Relaxed structures from a DFT study of gaseous Ga(acac); name: (acetylacetonato)gallium

They can include metastable forms and fragments. An ion may have rearranged or come apart. Learned potentials proposed many of the starting structures.

The neutral form of Ga(acac) (5 C, 1 Ga, 7 H and 2 O atoms, singlet), relaxed in ωB97X-D3(BJ):
15
pbc="F F F"
Ga -2.22 0.777 1.95
C -0.189 1.878 -1.737
C -0.493 1.065 -0.504
O -1.445 1.504 0.223
C 0.258 -0.09 -0.227
C 0.047 -0.908 0.896
C 0.907 -2.129 1.107
O -0.843 -0.704 1.787
H 0.06 2.907 -1.434
H 0.636 1.459 -2.328
H -1.096 1.934 -2.359
H 1.05 -0.367 -0.923
H 0.259 -3.018 1.154
H 1.414 -2.044 2.081
H 1.655 -2.262 0.314

The cation of Ga(acac) (5 C, 1 Ga, 7 H and 2 O atoms, charge +1, doublet), relaxed in ωB97X-D3(BJ):
15
pbc="F F F"
Ga -2.024 0.707 1.776
C -0.203 1.887 -1.727
C -0.489 1.071 -0.512
O -1.47 1.533 0.224
C 0.243 -0.085 -0.213
C 0.054 -0.917 0.897
C 0.893 -2.129 1.12
O -0.854 -0.717 1.821
H 0.039 2.916 -1.416
H 0.621 1.473 -2.32
H -1.115 1.943 -2.342
H 1.034 -0.362 -0.909
H 0.237 -3.012 1.175
H 1.395 -2.04 2.097
H 1.639 -2.268 0.329

The anion of Ga(acac) (5 C, 1 Ga, 7 H and 2 O atoms, charge -1, doublet), relaxed in ωB97X-D3(BJ):
15
pbc="F F F"
Ga -2.135 0.749 1.88
C -0.2 1.897 -1.743
C -0.49 1.074 -0.515
O -1.495 1.552 0.24
C 0.237 -0.083 -0.208
C 0.055 -0.921 0.899
C 0.904 -2.144 1.123
O -0.876 -0.718 1.848
H 0.065 2.936 -1.468
H 0.629 1.472 -2.334
H -1.093 1.963 -2.394
H 1.033 -0.362 -0.909
H 0.278 -3.057 1.166
H 1.435 -2.084 2.092
H 1.653 -2.275 0.324
